Relaxed point defects in ZnCd2Se3 (Cc)

Each is one defect in a periodic cell, named by the atoms that it adds and removes. Nearby atoms may have rearranged, and its site needn't be the most stable one. Unless it was free, the lattice is the bulk crystal's, which may come from another functional.

Cd in place of one Se atom (Cd25Se35Zn12, charge -4), relaxed in r2SCAN:
72
Lattice="6.3485 -10.9676 0.0026 6.3485 10.9676 0.0026 -0.0064 0 13.7689" pbc="T T T"
Zn 6.25 -9.8 0.022
Cd 8.511 -6.152 0.019
Cd 4.208 -6.087 0.025
Cd 10.571 -2.442 0.068
Cd 8.485 1.154 0.071
Zn 6.314 4.853 0.05
Se 6.36 -2.347 2.196
Se 6.138 -9.79 2.486
Se 6.222 4.846 2.516
Se 4.184 -5.894 2.642
Se 2.222 -2.471 2.608
Se 4.202 1.346 2.644
Se 8.564 -6.162 2.668
Se 10.561 -2.379 2.709
Se 8.553 1.157 2.718
Zn 4.382 -3.453 3.244
Cd 2.016 0.044 3.433
Cd 6.28 -7.272 3.489
Cd 8.31 -3.619 3.532
Zn 10.57 -0.042 3.464
Zn 4.261 3.67 3.456
Cd 8.431 3.708 3.546
Cd 6.307 -0.041 3.585
Cd 6.387 7.314 3.623
Cd 5.285 -3.403 5.549
Se 10.586 -0.18 5.917
Se 4.436 3.735 5.889
Se 6.383 -7.469 6.134
Se 1.784 0.109 6.056
Se 8.122 -3.834 6.158
Se 6.137 0.122 6.207
Se 8.382 3.769 6.169
Se 6.695 7.381 6.232
Cd 4.289 6.365 6.696
Cd 3.688 -1.602 6.776
Cd 8.311 -1.273 6.805
Cd 10.463 2.309 6.839
Zn 6.403 2.492 6.768
Zn 6.266 9.699 6.844
Cd 3.05 -4.457 6.935
Cd 2.357 2.534 6.935
Zn 5.635 -5.359 7.12
Se 6.238 2.525 9.306
Se 4.259 5.946 9.421
Se 6.213 9.801 9.361
Se 6.224 -4.884 9.521
Se 4.198 -1.362 9.529
Se 8.595 -1.161 9.492
Se 10.548 2.286 9.535
Se 2.295 2.509 9.583
Se 8.613 6.162 9.597
Cd 8.484 -3.714 10.235
Cd 6.315 0.027 10.18
Cd 2.086 -0.047 10.328
Zn 10.608 -0.027 10.32
Zn 4.327 3.681 10.33
Cd 8.402 3.653 10.344
Cd 6.352 7.29 10.297
Cd 6.352 -7.371 10.37
Zn 4.251 -3.661 10.403
Se 4.384 -3.591 12.836
Se 6.341 -0.049 12.841
Se 10.664 0.017 12.796
Se 4.372 3.71 12.8
Se 8.394 -3.647 12.892
Se 6.333 -7.472 13.018
Se 1.943 0.067 12.987
Se 8.315 3.679 13.01
Se 6.328 7.172 12.979
Zn 6.41 -2.385 13.56
Cd 2.145 -2.475 13.752
Cd 4.209 1.228 13.766

Cd in place of one Se atom (Cd25Se35Zn12, charge +1, atomic moments summing to 0.4 μB), relaxed in r2SCAN:
72
Lattice="6.3485 -10.9676 0.0026 6.3485 10.9676 0.0026 -0.0064 0 13.7689" pbc="T T T"
Zn 6.311 -9.769 0.009
Cd 8.52 -6.155 0.049
Cd 4.226 -6.071 0.019
Cd 2.167 -2.508 0.013
Cd 10.566 -2.431 0.012
Cd 4.178 1.235 0.001
Cd 8.532 1.156 0.036
Zn 6.312 4.852 0.011
Se 6.205 -9.8 2.478
Se 6.224 -2.613 2.457
Se 6.222 4.832 2.494
Se 8.623 -6.191 2.701
Se 4.224 -6.007 2.667
Se 2.262 -2.523 2.662
Se 10.574 -2.333 2.66
Se 8.594 1.123 2.721
Se 4.175 1.334 2.683
Cd 6.314 -0.087 3.03
Cd 8.396 3.681 3.427
Cd 6.366 -7.334 3.479
Zn 4.244 -3.699 3.458
Cd 8.454 -3.665 3.482
Cd 2.011 -0.018 3.466
Zn 10.652 -0.035 3.452
Zn 4.316 3.664 3.451
Cd 6.365 7.318 3.475
Se 4.371 -3.714 5.906
Se 10.8 -0.02 5.894
Se 4.355 3.581 5.932
Se 6.358 -7.165 6.13
Se 8.312 -3.657 6.131
Se 1.871 -0.018 6.103
Cd 6.351 0.21 6.104
Se 8.383 3.609 6.102
Se 6.341 7.406 6.129
Cd 4.071 -1.241 6.806
Zn 6.308 -4.845 6.93
Cd 8.664 -1.125 6.926
Cd 4.178 6.088 6.899
Cd 8.541 6.16 6.919
Zn 6.289 9.727 6.944
Cd 10.618 2.398 6.951
Cd 2.143 2.474 6.959
Zn 6.339 2.939 7.117
Se 6.215 -4.821 9.392
Se 6.21 9.792 9.407
Se 4.212 -1.331 9.48
Se 6.22 2.492 9.462
Se 4.212 5.969 9.543
Se 8.62 -1.148 9.577
Se 10.562 2.316 9.582
Se 2.255 2.508 9.587
Se 8.606 6.175 9.559
Zn 4.278 -3.635 10.327
Cd 2.061 -0.03 10.346
Cd 6.35 -7.301 10.366
Cd 8.404 -3.683 10.353
Cd 6.348 -0.065 10.365
Zn 10.629 0.005 10.38
Zn 4.239 3.682 10.383
Cd 8.441 3.667 10.399
Cd 6.345 7.307 10.354
Se 4.35 -3.617 12.78
Se 10.712 0.04 12.827
Se 4.363 3.7 12.826
Se 6.346 -7.436 13.015
Se 8.337 -3.635 13.001
Se 6.331 -0.131 13.033
Se 1.965 0.02 12.997
Se 8.332 3.687 13.04
Se 6.338 7.176 13.002
Zn 6.301 -2.5 13.732

Cd in place of one Se atom (Cd25Se35Zn12, charge +3, atomic moments summing to 0.5 μB), relaxed in r2SCAN:
72
Lattice="6.3485 -10.9676 0.0026 6.3485 10.9676 0.0026 -0.0064 0 13.7689" pbc="T T T"
Se 6.19 -9.767 2.431
Se 6.198 -2.543 2.437
Se 6.283 4.789 2.441
Se 8.579 -6.232 2.608
Se 4.23 -5.967 2.635
Se 2.304 -2.561 2.6
Se 10.563 -2.336 2.635
Se 8.652 1.191 2.612
Cd 8.413 -3.686 3.378
Zn 10.632 -0.025 3.405
Cd 6.371 7.301 3.378
Cd 6.318 -7.319 3.477
Zn 4.298 -3.695 3.49
Cd 6.761 -0.283 3.516
Cd 1.686 -0.239 3.482
Cd 8.469 3.689 3.493
Zn 4.306 4.205 3.583
Cd 4.159 1.162 4.575
Se 4.361 -3.708 5.914
Se 10.725 -0.009 5.859
Se 4.355 3.609 5.935
Se 8.287 -3.692 6.034
Se 6.372 7.437 6.039
Se 6.304 -7.154 6.099
Se 2.02 0.011 6.124
Se 6.3 0.149 6.112
Se 8.355 3.635 6.113
Zn 6.299 -4.839 6.921
Cd 8.622 -1.217 6.899
Cd 10.566 2.423 6.938
Cd 8.523 6.157 6.938
Cd 4.193 6.256 6.922
Zn 6.216 9.723 6.891
Cd 4.208 -1.351 7.022
Zn 6.405 2.527 6.969
Cd 2.051 2.598 7.022
Se 6.193 9.787 9.332
Se 6.213 -4.812 9.368
Se 6.229 2.487 9.391
Se 8.617 -1.142 9.513
Se 4.202 5.992 9.514
Se 4.209 -1.322 9.617
Se 10.559 2.328 9.554
Se 2.254 2.518 9.608
Se 8.601 6.185 9.556
Cd 6.327 -7.284 10.345
Zn 4.274 -3.667 10.335
Cd 8.386 -3.665 10.332
Cd 1.997 -0.031 10.306
Cd 6.393 -0.01 10.33
Zn 10.625 0.022 10.31
Zn 4.29 3.693 10.283
Cd 8.419 3.667 10.337
Cd 6.35 7.308 10.329
Se 4.369 -3.622 12.779
Se 10.715 0.028 12.76
Se 4.361 3.736 12.755
Se 6.328 -7.429 12.99
Se 8.328 -3.609 12.976
Se 6.381 -0.127 13.012
Se 1.921 0.001 12.985
Se 8.332 3.709 12.983
Se 6.315 7.182 12.976
Cd 4.183 1.196 13.18
Zn 6.268 -9.747 13.713
Cd 8.492 -6.137 13.705
Cd 2.164 -2.545 13.706
Zn 6.297 -2.482 13.711
Cd 8.559 1.197 13.72
Zn 6.321 4.856 13.708
Cd 4.206 -6.068 13.759
Cd 10.548 -2.415 13.755

Cd in place of one Se atom (Cd25Se35Zn12, charge -1, atomic moments summing to 0.5 μB), loosely relaxed in r2SCAN:
72
Lattice="6.3485 -10.9676 0.0026 6.3485 10.9676 0.0026 -0.0064 0 13.7689" pbc="T T T"
Cd 2.191 -2.484 0.015
Zn 6.312 4.857 0.028
Cd 4.217 -6.083 0.067
Cd 4.324 1.192 0.176
Se 6.363 -9.835 2.425
Se 6.276 -2.68 2.382
Se 8.747 1.172 2.542
Se 6.231 4.827 2.505
Se 8.673 -6.321 2.639
Se 10.554 -2.332 2.64
Se 4.223 -6.022 2.705
Se 2.294 -2.52 2.664
Se 4.577 1.161 2.831
Cd 8.453 -3.805 3.446
Zn 4.304 -3.69 3.449
Cd 2.25 0.039 3.444
Zn 10.749 0.029 3.38
Cd 6.367 7.334 3.449
Cd 6.376 -7.369 3.463
Zn 4.368 3.514 3.453
Cd 8.394 3.627 3.467
Cd 6.918 -0.428 3.698
Se 10.762 0.007 5.828
Se 4.345 -3.652 5.903
Se 4.309 3.713 5.933
Se 6.291 -7.186 6.117
Se 8.29 -3.754 6.097
Cd 8.368 -1.067 6.118
Se 1.806 0.032 6.072
Se 8.248 3.612 6.123
Se 6.349 7.445 6.11
Cd 5.994 0.353 6.204
Cd 8.549 6.131 6.846
Zn 6.238 -4.856 6.88
Cd 10.491 2.42 6.88
Cd 2.149 2.521 6.917
Cd 4.196 6.159 6.927
Zn 6.237 9.772 6.893
Cd 3.979 -1.179 6.957
Zn 6.189 2.703 7.149
Se 8.54 -1.056 9.143
Se 6.203 -4.796 9.359
Se 6.196 9.821 9.364
Se 10.535 2.346 9.53
Se 8.582 6.202 9.509
Se 4.144 -1.344 9.613
Se 2.249 2.544 9.572
Se 6.196 2.595 9.568
Se 4.176 6.01 9.574
Cd 8.38 -3.484 10.181
Cd 6.366 -0.016 10.227
Zn 10.502 -0.022 10.2
Cd 6.328 -7.28 10.313
Zn 4.252 -3.665 10.336
Cd 6.334 7.335 10.335
Cd 2.02 0.021 10.388
Cd 8.436 3.717 10.385
Zn 4.221 3.716 10.454
Se 10.728 0.019 12.682
Se 4.358 -3.649 12.786
Se 8.356 -3.624 12.867
Se 6.369 -0.169 12.914
Se 4.355 3.668 12.896
Se 6.32 -7.433 12.97
Se 2.046 0.071 13.042
Se 8.335 3.708 13.025
Se 6.355 7.188 12.997
Zn 6.311 -9.78 13.72
Zn 6.339 -2.512 13.702
Cd 8.539 1.136 13.691
Cd 8.49 -6.133 13.764
Cd 10.548 -2.416 13.755

Cd in place of one Se atom (Cd25Se35Zn12, charge -3, atomic moments summing to 0.5 μB), relaxed in r2SCAN:
72
Lattice="6.3485 -10.9676 0.0026 6.3485 10.9676 0.0026 -0.0064 0 13.7689" pbc="T T T"
Zn 6.256 -9.795 0.027
Cd 8.517 -6.152 0.026
Cd 4.209 -6.075 0.043
Zn 6.316 4.855 0.045
Cd 10.572 -2.44 0.06
Cd 8.495 1.16 0.064
Se 6.39 -2.341 2.199
Se 6.15 -9.773 2.491
Se 6.228 4.845 2.514
Se 2.213 -2.456 2.591
Se 4.212 1.348 2.632
Se 8.577 -6.159 2.671
Se 4.194 -5.867 2.664
Se 10.583 -2.366 2.7
Se 8.567 1.17 2.709
Zn 4.381 -3.4 3.209
Cd 2.028 0.054 3.431
Cd 6.291 -7.257 3.497
Cd 8.351 -3.614 3.525
Zn 10.581 -0.033 3.457
Zn 4.27 3.667 3.456
Cd 8.439 3.714 3.55
Cd 6.32 -0.029 3.566
Cd 6.393 7.31 3.626
Cd 5.281 -3.448 5.526
Se 10.59 -0.174 5.909
Se 4.424 3.704 5.891
Se 6.357 -7.443 6.142
Se 8.121 -3.842 6.146
Se 1.79 0.101 6.054
Se 6.136 0.088 6.194
Se 8.371 3.759 6.177
Se 6.681 7.375 6.233
Cd 4.283 6.339 6.687
Cd 3.678 -1.611 6.78
Cd 8.331 -1.284 6.802
Cd 10.458 2.306 6.843
Zn 6.386 2.468 6.775
Zn 6.257 9.695 6.833
Cd 2.316 2.536 6.922
Cd 3.021 -4.45 6.965
Zn 5.658 -5.331 7.181
Se 6.229 2.518 9.311
Se 4.247 5.943 9.417
Se 6.202 9.795 9.355
Se 4.195 -1.372 9.517
Se 8.591 -1.165 9.49
Se 10.546 2.282 9.536
Se 6.222 -4.9 9.566
Se 2.287 2.501 9.574
Se 8.605 6.15 9.617
Cd 8.484 -3.712 10.245
Cd 6.315 0.02 10.184
Cd 2.073 -0.051 10.307
Zn 10.601 -0.029 10.322
Cd 8.4 3.639 10.343
Zn 4.31 3.681 10.325
Cd 6.34 7.285 10.29
Cd 6.351 -7.397 10.389
Zn 4.243 -3.67 10.408
Se 4.38 -3.585 12.841
Se 6.346 -0.046 12.846
Se 10.67 0.02 12.798
Se 4.372 3.714 12.796
Se 8.396 -3.646 12.901
Se 6.331 -7.463 13.036
Se 1.945 0.073 12.969
Se 8.323 3.687 13.014
Se 6.326 7.173 12.971
Zn 6.411 -2.382 13.559
Cd 2.137 -2.467 13.735
Cd 4.207 1.232 13.755

Zn in place of one Se atom (Cd24Se35Zn13, charge +2), relaxed in r2SCAN:
72
Lattice="6.3485 -10.9676 0.0026 6.3485 10.9676 0.0026 -0.0064 0 13.7689" pbc="T T T"
Se 6.2 -2.527 2.446
Se 6.241 -9.811 2.471
Se 6.265 4.79 2.46
Se 8.572 -6.222 2.633
Se 4.222 -5.977 2.645
Se 2.296 -2.523 2.634
Se 10.561 -2.34 2.646
Se 8.633 1.151 2.636
Cd 8.408 -3.668 3.419
Zn 10.648 -0.032 3.44
Cd 6.372 7.316 3.415
Cd 6.314 -7.349 3.481
Zn 4.286 -3.688 3.482
Cd 6.56 -0.174 3.471
Cd 1.966 -0.082 3.477
Cd 8.453 3.66 3.488
Zn 4.29 4.019 3.541
Zn 4.264 1.365 4.167
Se 4.363 -3.701 5.915
Se 10.709 -0.031 5.889
Se 4.346 3.597 5.938
Se 6.318 -7.171 6.111
Se 8.297 -3.687 6.069
Se 1.987 -0.021 6.131
Se 6.293 0.16 6.1
Se 8.338 3.626 6.119
Se 6.359 7.442 6.07
Zn 6.3 -4.846 6.91
Cd 4.197 -1.286 6.947
Cd 8.544 -1.172 6.897
Cd 10.561 2.412 6.923
Cd 4.198 6.191 6.911
Cd 8.52 6.157 6.924
Zn 6.264 9.759 6.892
Cd 2.086 2.522 6.972
Zn 6.362 2.501 6.952
Se 6.212 -4.82 9.369
Se 6.22 2.484 9.396
Se 6.188 9.787 9.356
Se 8.619 -1.144 9.532
Se 4.203 5.995 9.526
Se 4.211 -1.324 9.576
Se 10.554 2.321 9.553
Se 2.252 2.512 9.589
Se 8.605 6.181 9.554
Cd 6.332 -7.298 10.335
Zn 4.277 -3.653 10.325
Cd 8.387 -3.666 10.335
Cd 2.009 -0.036 10.3
Cd 6.384 -0.019 10.323
Zn 10.624 0.017 10.335
Zn 4.279 3.693 10.285
Cd 8.41 3.659 10.33
Cd 6.353 7.309 10.338
Se 4.363 -3.621 12.778
Se 10.722 0.032 12.789
Se 4.352 3.733 12.766
Se 6.325 -7.438 12.99
Se 8.328 -3.618 12.985
Se 6.383 -0.13 13.013
Se 1.927 0 12.987
Se 8.326 3.705 12.983
Se 6.325 7.179 12.991
Cd 4.187 1.194 13.213
Cd 8.483 -6.145 13.738
Cd 2.17 -2.544 13.75
Zn 6.295 -2.489 13.723
Zn 6.315 4.85 13.733
Zn 6.278 -9.749 13.761
Cd 4.203 -6.071 13.769
Cd 10.551 -2.422 13.77
Cd 8.561 1.197 13.751

Zn in place of one Se atom (Cd24Se35Zn13, charge +4), relaxed in r2SCAN:
72
Lattice="6.3485 -10.9676 0.0026 6.3485 10.9676 0.0026 -0.0064 0 13.7689" pbc="T T T"
Se 6.192 -9.751 2.397
Se 6.196 -2.549 2.409
Se 6.291 4.789 2.419
Se 8.585 -6.238 2.571
Se 4.223 -5.966 2.603
Se 2.319 -2.544 2.57
Se 10.568 -2.321 2.625
Se 8.653 1.2 2.595
Cd 8.421 -3.695 3.319
Cd 6.384 7.303 3.313
Cd 6.319 -7.303 3.423
Zn 4.296 -3.696 3.446
Zn 10.634 -0.003 3.358
Cd 6.87 -0.358 3.523
Cd 1.557 -0.306 3.512
Cd 8.471 3.698 3.459
Zn 4.31 4.242 3.545
Zn 4.147 1.202 5.703
Se 10.749 0.012 5.831
Se 4.34 -3.764 5.869
Se 4.358 3.589 5.887
Se 6.252 -7.123 6.045
Se 8.275 -3.684 5.994
Se 6.381 7.432 5.997
Se 2.092 0.061 6.074
Se 6.272 0.148 6.06
Se 8.382 3.64 6.077
Zn 6.29 -4.827 6.916
Cd 8.723 -1.265 6.931
Zn 6.1 9.649 6.94
Cd 10.565 2.428 6.956
Zn 6.475 2.574 6.987
Cd 8.508 6.14 6.951
Cd 4.182 6.356 6.953
Cd 4.235 -1.501 7.058
Cd 1.948 2.731 7.07
Se 6.215 -4.81 9.35
Se 6.185 9.777 9.337
Se 6.229 2.484 9.379
Se 8.62 -1.146 9.512
Se 4.202 5.994 9.508
Se 4.21 -1.325 9.618
Se 10.563 2.325 9.554
Se 2.253 2.517 9.607
Se 8.601 6.182 9.551
Cd 6.32 -7.276 10.35
Zn 4.275 -3.678 10.333
Cd 8.383 -3.671 10.335
Cd 1.994 -0.036 10.29
Cd 6.398 -0.01 10.322
Zn 10.621 0.024 10.316
Zn 4.294 3.694 10.27
Cd 8.421 3.664 10.336
Cd 6.353 7.294 10.339
Se 4.361 3.735 12.732
Se 4.374 -3.625 12.767
Se 10.714 0.028 12.752
Se 6.327 -7.427 12.984
Se 8.334 -3.605 12.967
Se 6.382 -0.127 12.995
Se 1.927 0.001 12.958
Se 8.324 3.704 12.974
Se 6.314 7.179 12.973
Cd 4.186 1.196 13.133
Zn 6.275 -9.75 13.668
Cd 4.197 -6.073 13.732
Cd 8.495 -6.135 13.666
Cd 2.167 -2.545 13.669
Zn 6.302 -2.48 13.681
Cd 10.551 -2.413 13.74
Cd 8.557 1.194 13.698
Zn 6.315 4.853 13.685

Zn in place of one Se atom (Cd24Se35Zn13, charge -2), loosely relaxed in r2SCAN:
72
Lattice="6.3485 -10.9676 0.0026 6.3485 10.9676 0.0026 -0.0064 0 13.7689" pbc="T T T"
Cd 4.22 -6.043 0.044
Cd 2.18 -2.468 0.026
Cd 10.552 -2.41 0.018
Cd 8.475 -6.115 0.062
Cd 8.462 1.104 0.123
Cd 4.287 1.198 0.142
Zn 6.307 4.854 0.082
Se 6.238 -9.836 2.406
Se 6.217 -2.692 2.41
Se 6.223 4.808 2.555
Se 8.627 -6.296 2.698
Se 4.164 -6.096 2.689
Se 2.277 -2.527 2.676
Se 10.55 -2.353 2.669
Se 8.443 0.965 2.748
Se 4.445 1.176 2.774
Zn 10.609 0.028 3.389
Cd 2.132 0.065 3.42
Cd 6.343 -7.384 3.495
Zn 4.274 -3.772 3.455
Cd 8.413 -3.758 3.471
Zn 4.323 3.507 3.471
Cd 8.362 3.497 3.492
Cd 6.364 7.317 3.487
Cd 6.37 -0.618 4.176
Se 10.876 0.017 5.839
Se 4.345 -3.732 5.899
Se 4.398 3.624 5.953
Se 8.357 -3.77 6.12
Se 1.848 0.025 6.063
Se 6.316 -7.209 6.153
Cd 8.495 -1.041 6.239
Se 8.259 3.622 6.161
Se 6.35 7.439 6.151
Cd 4.263 -1.011 6.305
Zn 6.399 0.334 6.623
Zn 6.294 -4.855 6.867
Cd 10.482 2.407 6.906
Cd 2.202 2.508 6.913
Cd 4.223 6.062 6.935
Cd 8.545 6.131 6.903
Zn 6.308 9.764 6.95
Zn 6.262 2.559 7.241
Se 4.227 -1.298 9.276
Se 8.592 -1.069 9.262
Se 6.217 -4.781 9.365
Se 6.227 9.853 9.419
Se 10.547 2.354 9.569
Se 2.271 2.556 9.583
Se 4.174 6.052 9.597
Se 8.615 6.235 9.564
Se 6.22 2.701 9.682
Cd 6.345 0.05 10.134
Cd 6.35 -7.266 10.312
Zn 4.29 -3.517 10.265
Cd 8.374 -3.483 10.259
Cd 2.165 -0.022 10.298
Zn 10.525 -0.007 10.294
Cd 6.347 7.354 10.35
Zn 4.207 3.774 10.488
Cd 8.486 3.754 10.477
Se 4.349 -3.598 12.745
Se 10.667 0.052 12.772
Se 8.33 -3.609 12.938
Se 6.335 -0.141 12.871
Se 4.327 3.71 12.931
Se 6.323 -7.416 12.974
Se 2.025 0.063 12.972
Se 6.344 7.184 13.02
Se 8.333 3.681 13.115
Zn 6.302 -9.778 13.707
Zn 6.304 -2.448 13.723

Zn in place of one Se atom (Cd24Se35Zn13, charge -4), relaxed in r2SCAN:
72
Lattice="6.3485 -10.9676 0.0026 6.3485 10.9676 0.0026 -0.0064 0 13.7689" pbc="T T T"
Zn 6.281 -9.816 0.022
Cd 8.522 -6.152 0.014
Cd 2.191 -2.493 0.037
Cd 4.225 1.245 0.005
Zn 6.334 4.865 0.024
Cd 10.587 -2.451 0.053
Cd 8.518 1.167 0.058
Se 6.326 -2.421 2.253
Se 6.201 -9.855 2.488
Se 6.25 4.83 2.494
Se 4.215 -5.997 2.595
Se 8.584 -6.177 2.658
Se 2.321 -2.54 2.653
Se 10.598 -2.405 2.697
Se 8.572 1.112 2.7
Se 4.221 1.337 2.654
Cd 6.315 -7.335 3.467
Zn 4.442 -3.647 3.468
Cd 8.345 -3.625 3.523
Zn 10.598 -0.068 3.454
Cd 2.075 -0.034 3.478
Zn 4.288 3.668 3.464
Cd 8.446 3.659 3.533
Cd 6.313 -0.093 3.568
Cd 6.447 7.31 3.612
Zn 5.234 -3.318 5.631
Se 10.632 -0.182 5.911
Se 4.423 3.81 5.893
Se 6.369 -7.438 6.113
Se 7.866 -3.749 6.114
Se 1.895 0.074 6.108
Se 8.408 3.811 6.147
Se 6.227 0.25 6.183
Se 6.714 7.373 6.224
Cd 4.16 6.52 6.604
Cd 3.062 -4.323 6.773
Cd 3.986 -1.484 6.824
Cd 8.334 -1.236 6.812
Cd 10.46 2.314 6.818
Zn 6.41 2.603 6.769
Zn 6.328 9.696 6.83
Cd 2.349 2.555 6.898
Zn 5.588 -5.273 6.976
Se 6.245 2.562 9.316
Se 6.201 -4.859 9.444
Se 4.245 5.995 9.374
Se 6.222 9.81 9.36
Se 8.586 -1.155 9.502
Se 10.553 2.295 9.521
Se 8.626 6.201 9.516
Se 4.203 -1.306 9.597
Se 2.301 2.542 9.562
Cd 8.451 -3.726 10.23
Cd 6.339 0.073 10.224
Cd 6.353 -7.327 10.327
Cd 2.064 -0.001 10.337
Zn 10.608 -0.023 10.302
Zn 4.325 3.744 10.3
Cd 8.422 3.712 10.299
Cd 6.365 7.282 10.275
Zn 4.253 -3.648 10.375
Se 4.403 -3.598 12.816
Se 10.686 0.015 12.785
Se 4.384 3.72 12.782
Se 8.394 -3.642 12.896
Se 6.359 -0.052 12.887
Se 6.36 -7.488 12.986
Se 1.972 0.048 13
Se 8.331 3.683 12.973
Se 6.361 7.187 12.966
Zn 6.413 -2.395 13.621
Cd 4.23 -6.094 13.752

Zn in place of one Se atom (Cd24Se35Zn13, charge -1, atomic moments summing to 0.5 μB), relaxed in r2SCAN:
72
Lattice="6.3485 -10.9676 0.0026 6.3485 10.9676 0.0026 -0.0064 0 13.7689" pbc="T T T"
Cd 2.183 -2.483 0.012
Cd 10.556 -2.417 0.032
Cd 4.192 1.217 0.009
Cd 8.504 -6.14 0.074
Zn 6.314 4.847 0.065
Cd 8.427 1.097 0.209
Se 6.173 -2.67 2.411
Se 6.135 -9.826 2.458
Se 6.217 4.819 2.537
Se 4.138 -6.111 2.645
Se 4.204 1.31 2.64
Se 8.593 -6.207 2.715
Se 2.275 -2.515 2.664
Se 10.553 -2.338 2.681
Se 8.313 0.929 2.869
Zn 4.245 -3.809 3.44
Cd 2.005 0.052 3.433
Cd 6.33 -7.358 3.476
Cd 8.395 -3.665 3.481
Zn 10.515 0.001 3.458
Cd 8.34 3.509 3.49
Zn 4.285 3.611 3.463
Cd 6.37 7.323 3.474
Cd 5.935 -0.415 3.857
Se 4.372 -3.767 5.884
Se 10.843 0.01 5.9
Se 4.414 3.634 5.934
Se 6.368 -7.191 6.134
Se 8.344 -3.661 6.131
Se 1.955 -0.012 6.085
Se 6.351 7.458 6.135
Cd 4.383 -1.094 6.199
Se 8.344 3.675 6.151
Zn 6.598 0.348 6.329
Zn 6.339 -4.85 6.884
Cd 8.625 -1.057 6.873
Cd 10.552 2.439 6.926
Cd 2.226 2.5 6.9
Cd 4.205 6.092 6.891
Cd 8.535 6.188 6.929
Zn 6.343 9.782 6.939
Zn 6.351 2.58 7.118
Se 4.311 -1.283 9.164
Se 6.237 -4.812 9.368
Se 6.249 9.845 9.417
Se 8.662 -1.138 9.575
Se 10.567 2.337 9.584
Se 2.295 2.537 9.561
Se 6.25 2.589 9.564
Se 4.228 6.01 9.55
Se 8.626 6.215 9.577
Zn 4.309 -3.512 10.198
Cd 2.211 -0.05 10.228
Cd 6.377 -7.298 10.331
Cd 8.414 -3.646 10.342
Cd 6.355 -0.009 10.264
Zn 10.63 0.024 10.41
Zn 4.266 3.726 10.413
Cd 6.36 7.351 10.356
Cd 8.469 3.707 10.458
Se 4.34 -3.599 12.692
Se 6.306 -0.148 12.947
Se 1.97 0.029 12.913
Se 10.656 0.074 12.87
Se 4.347 3.719 12.862
Se 6.344 -7.426 12.992
Se 8.326 -3.627 12.997
Se 6.338 7.178 13.02
Se 8.325 3.645 13.106
Zn 6.27 -2.483 13.721
Zn 6.302 -9.771 13.76
Cd 4.21 -6.051 13.761

Zn in place of one Se atom (Cd24Se35Zn13, charge -3, atomic moments summing to 0.5 μB), relaxed in r2SCAN:
72
Lattice="6.3485 -10.9676 0.0026 6.3485 10.9676 0.0026 -0.0064 0 13.7689" pbc="T T T"
Zn 6.293 -9.782 0.016
Cd 8.532 -6.147 0.025
Cd 8.52 1.174 0.039
Zn 6.334 4.869 0.032
Cd 4.225 -6.051 0.076
Cd 10.587 -2.436 0.057
Se 6.401 -2.318 2.245
Se 6.181 -9.745 2.484
Se 6.255 4.858 2.505
Se 2.274 -2.44 2.606
Se 4.238 1.363 2.621
Se 8.598 -6.151 2.671
Se 4.228 -5.813 2.688
Se 10.614 -2.356 2.699
Se 8.626 1.213 2.685
Zn 4.441 -3.324 3.395
Zn 10.62 -0.018 3.45
Cd 2.046 0.074 3.424
Cd 6.301 -7.226 3.512
Cd 8.376 -3.605 3.515
Cd 6.383 0.03 3.531
Zn 4.297 3.677 3.457
Cd 8.485 3.755 3.546
Cd 6.446 7.329 3.612
Zn 5.19 -3.609 5.578
Se 10.618 -0.173 5.902
Se 4.413 3.725 5.893
Se 7.986 -3.824 6.117
Se 1.854 0.052 6.057
Se 6.353 -7.426 6.161
Se 6.185 0.119 6.157
Se 8.38 3.77 6.175
Se 6.653 7.356 6.226
Cd 3.869 -1.612 6.595
Cd 4.192 6.399 6.643
Cd 8.354 -1.29 6.791
Cd 10.457 2.305 6.839
Zn 6.38 2.5 6.777
Zn 6.286 9.682 6.826
Cd 3.009 -4.416 6.914
Cd 2.31 2.513 6.902
Zn 5.749 -5.244 7.161
Se 6.233 2.511 9.312
Se 6.213 9.793 9.35
Se 4.216 -1.393 9.425
Se 4.24 5.951 9.393
Se 8.601 -1.169 9.481
Se 10.545 2.285 9.532
Se 6.219 -4.907 9.563
Se 2.292 2.489 9.563
Se 8.62 6.156 9.583
Cd 6.307 -0.004 10.171
Cd 8.483 -3.712 10.254
Cd 2.113 -0.078 10.272
Zn 10.611 -0.026 10.312
Zn 4.307 3.689 10.302
Cd 8.402 3.653 10.335
Cd 6.345 7.274 10.268
Cd 6.357 -7.409 10.381
Zn 4.244 -3.654 10.402
Se 4.39 -3.571 12.836
Se 6.364 -0.046 12.841
Se 10.7 0.025 12.791
Se 4.386 3.727 12.781
Se 8.395 -3.633 12.914
Se 1.972 0.073 12.944
Se 6.338 -7.446 13.031
Se 8.348 3.707 13.007
Se 6.345 7.188 12.957
Zn 6.405 -2.376 13.598
Cd 4.225 1.242 13.742
Cd 2.154 -2.458 13.751
